Relaxed structures: Co3AuSb12

One point defect at a time was put into Co3AuSb12: Co-on-Sb antisite (next to 1 Au, 1 Co and 2 Sb); Sb vacancy (next to 2 Co); Au-on-Sb antisite (next to 2 Co). The perfect cell has 32 atoms. Its lattice was held, and the atoms relaxed.

A neutral Co-on-Sb antisite (next to 1 Au, 1 Co and 2 Sb) in Co3AuSb12 (R-3), 32-atom cell, spin-polarized, relaxed in r2SCAN:
32
Lattice="0 -7.5646 -5.2932 6.5511 -3.7823 5.2932 -6.5511 -3.7823 5.2932" pbc="T T T"
Au 0.059 -7.574 -1.293
Sb 3.32 -10.644 -0.906
Sb 1.044 -3.11 -0.897
Sb -1.083 -9.597 0.116
Co 2.473 -7.483 0.053
Sb -1.207 -5.59 0.088
Sb -3.344 -11.986 0.915
Sb 5.424 -8.2 0.893
Co 3.271 -9.455 1.326
Co -3.282 -9.443 1.312
Co 0.005 -3.772 1.337
Sb 2.135 -5.331 1.615
Sb 1.054 -10.611 1.748
Sb -3.191 -6.919 1.733
Sb 4.205 -11.436 2.559
Sb -5.456 -9.291 2.594
Sb 1.273 -1.985 2.592
Sb -1.24 -13.122 2.734
Sb 5.44 -5.834 2.74
Sb -4.198 -3.696 2.731
Sb 3.192 -8.191 3.51
Sb -2.297 -10.126 3.64
Sb -1.037 -4.43 3.571
Co 0.016 -11.338 3.966
Co -3.273 -5.675 3.975
Co 3.267 -5.655 3.962
Sb 2.174 -12.669 4.364
Sb 1.247 -9.541 5.192
Sb -2.372 -7.697 5.202
Sb 1.109 -5.453 5.208
Sb 4.375 -6.228 6.211
Au -0.001 -7.549 6.607

A neutral Co-on-Sb antisite (next to 1 Au, 1 Co and 2 Sb) in Co3AuSb12 (R-3), 32-atom cell, spin-polarized, relaxed in PBEsol:
32
Lattice="0 -7.5074 -5.2457 6.5016 -3.7537 5.2457 -6.5016 -3.7537 5.2457" pbc="T T T"
Au 0.132 -7.518 -1.24
Sb 3.304 -10.588 -0.881
Sb 1.049 -3.076 -0.877
Sb -1.096 -9.526 0.107
Co 2.57 -7.453 0.072
Sb -1.188 -5.548 0.077
Sb 5.276 -8.071 0.837
Sb -3.335 -11.881 0.89
Sb -2.131 -2.427 0.895
Co -3.278 -9.371 1.301
Co 3.239 -9.41 1.332
Co 0.01 -3.76 1.32
Sb 2.127 -5.363 1.556
Sb -3.167 -6.88 1.734
Sb 1.04 -10.525 1.75
Sb 4.206 -11.336 2.564
Sb -5.439 -9.205 2.555
Sb 1.265 -2 2.576
Sb -1.235 -13.011 2.703
Sb 5.398 -5.773 2.72
Sb -4.154 -3.663 2.695
Sb 3.155 -8.124 3.473
Sb -1.034 -4.408 3.521
Sb -2.332 -10.048 3.609
Co -0.006 -11.244 3.927
Co -3.244 -5.621 3.935
Co 3.246 -5.623 3.924
Sb 2.138 -12.559 4.335
Sb 1.22 -9.478 5.157
Sb -2.353 -7.609 5.158
Sb 1.115 -5.41 5.167
Au 0.003 -7.481 6.548

A neutral Sb vacancy (next to 2 Co) in Co3AuSb12 (R-3), 32-atom cell, relaxed in r2SCAN:
31
Lattice="0 -7.5646 -5.2932 6.5511 -3.7823 5.2932 -6.5511 -3.7823 5.2932" pbc="T T T"
Au -0.019 -7.563 -1.368
Sb 2.354 -7.517 0.04
Sb -1.097 -9.635 0.07
Sb -1.252 -5.58 0.09
Sb 5.488 -8.244 0.894
Sb -3.346 -12.028 0.963
Co -3.275 -9.445 1.304
Co -0.011 -3.77 1.296
Co 3.26 -9.375 1.428
Sb 1.063 -10.646 1.717
Sb -3.212 -6.907 1.721
Sb 2.187 -5.095 1.752
Sb 4.205 -11.401 2.491
Sb -5.456 -9.274 2.536
Sb 5.436 -5.828 2.735
Sb -4.188 -3.675 2.711
Sb 1.338 -2.092 2.661
Sb -1.415 -13.252 2.956
Sb -2.147 -10.015 3.532
Sb -1.03 -4.45 3.548
Sb 3.192 -8.251 3.595
Co -0.001 -11.341 3.939
Co 3.258 -5.836 3.929
Co -3.269 -5.665 3.961
Sb 2.171 -12.654 4.343
Sb -5.511 -6.862 4.381
Sb 1.228 -9.558 5.228
Sb -2.317 -7.624 5.205
Sb 1.166 -5.416 5.175
Sb 4.397 -6.224 6.145
Au 0.01 -7.482 6.616

A neutral Sb vacancy (next to 2 Co) in Co3AuSb12 (R-3), 32-atom cell, relaxed in PBEsol:
31
Lattice="0 -7.5074 -5.2457 6.5016 -3.7537 5.2457 -6.5016 -3.7537 5.2457" pbc="T T T"
Au -0.017 -7.509 -1.356
Sb 2.341 -7.473 0.024
Sb -1.102 -9.565 0.062
Sb -1.235 -5.526 0.079
Sb -3.327 -11.924 0.938
Sb 5.437 -8.196 0.874
Co -3.254 -9.373 1.29
Co -0.001 -3.743 1.29
Co 3.232 -9.313 1.398
Sb 1.057 -10.558 1.72
Sb -3.185 -6.865 1.717
Sb 2.162 -5.062 1.74
Sb 4.169 -11.309 2.478
Sb -5.406 -9.201 2.523
Sb 5.392 -5.781 2.696
Sb -4.146 -3.654 2.672
Sb 1.349 -2.101 2.674
Sb -1.424 -13.154 2.939
Sb -2.122 -9.942 3.483
Sb 3.16 -8.176 3.547
Sb -1.029 -4.431 3.502
Co -0.007 -11.259 3.908
Co 3.238 -5.771 3.892
Co -3.245 -5.619 3.923
Sb 2.14 -12.555 4.319
Sb -5.458 -6.793 4.359
Sb 1.167 -5.372 5.141
Sb 1.207 -9.493 5.192
Sb -2.306 -7.558 5.162
Sb 4.388 -6.174 6.076
Au 0.007 -7.419 6.56

A neutral Au-on-Sb antisite (next to 2 Co) in Co3AuSb12 (R-3), 32-atom cell, relaxed in r2SCAN:
32
Lattice="0 -7.5646 -5.2932 6.5511 -3.7823 5.2932 -6.5511 -3.7823 5.2932" pbc="T T T"
Au -0.02 -7.555 -1.364
Sb -1.09 -9.631 0.073
Sb 2.36 -7.523 0.052
Sb -1.253 -5.576 0.079
Sb -3.331 -12.021 0.946
Sb 5.484 -8.246 0.922
Co -3.266 -9.456 1.307
Co -0.001 -3.775 1.296
Co 3.253 -9.386 1.418
Sb 1.054 -10.632 1.744
Sb -3.194 -6.911 1.724
Sb 2.206 -5.103 1.751
Sb 4.209 -11.403 2.475
Sb -5.446 -9.276 2.538
Sb 1.269 -2.041 2.592
Sb 5.441 -5.84 2.748
Sb -4.178 -3.685 2.713
Sb -1.359 -13.248 2.924
Sb -1.014 -4.456 3.547
Sb -2.151 -10.021 3.551
Sb 3.174 -8.242 3.596
Co 3.271 -5.808 3.942
Co -0.007 -11.358 3.969
Co -3.255 -5.667 3.966
Sb 2.182 -12.661 4.35
Au 3.18 -3.133 4.334
Sb -5.499 -6.874 4.376
Sb 1.233 -9.57 5.243
Sb -2.304 -7.635 5.206
Sb 1.179 -5.386 5.196
Sb 4.405 -6.223 6.152
Au 0.02 -7.511 6.623

A neutral Au-on-Sb antisite (next to 2 Co) in Co3AuSb12 (R-3), 32-atom cell, relaxed in PBEsol:
32
Lattice="0 -7.5074 -5.2457 6.5016 -3.7537 5.2457 -6.5016 -3.7537 5.2457" pbc="T T T"
Au -0.02 -7.497 -1.353
Sb 2.342 -7.471 0.04
Sb -1.092 -9.56 0.062
Sb -1.236 -5.524 0.068
Sb -3.303 -11.92 0.922
Sb 5.43 -8.193 0.9
Co -3.241 -9.385 1.293
Co 0.006 -3.747 1.285
Co 3.222 -9.315 1.398
Sb 1.047 -10.544 1.746
Sb -3.164 -6.871 1.72
Sb 2.179 -5.061 1.743
Sb 4.173 -11.309 2.458
Sb -5.396 -9.203 2.519
Sb 1.265 -2.035 2.588
Sb 5.394 -5.791 2.708
Sb -4.135 -3.665 2.676
Sb -1.355 -13.154 2.906
Sb -2.125 -9.951 3.501
Sb -1.013 -4.436 3.498
Sb 3.142 -8.168 3.555
Co -0.011 -11.276 3.935
Co 3.247 -5.751 3.904
Co -3.227 -5.624 3.928
Sb 2.155 -12.562 4.324
Sb -5.445 -6.807 4.349
Au 3.152 -3.121 4.325
Sb 1.213 -9.507 5.207
Sb -2.291 -7.571 5.163
Sb 1.175 -5.35 5.163
Sb 4.394 -6.172 6.081
Au 0.02 -7.449 6.564
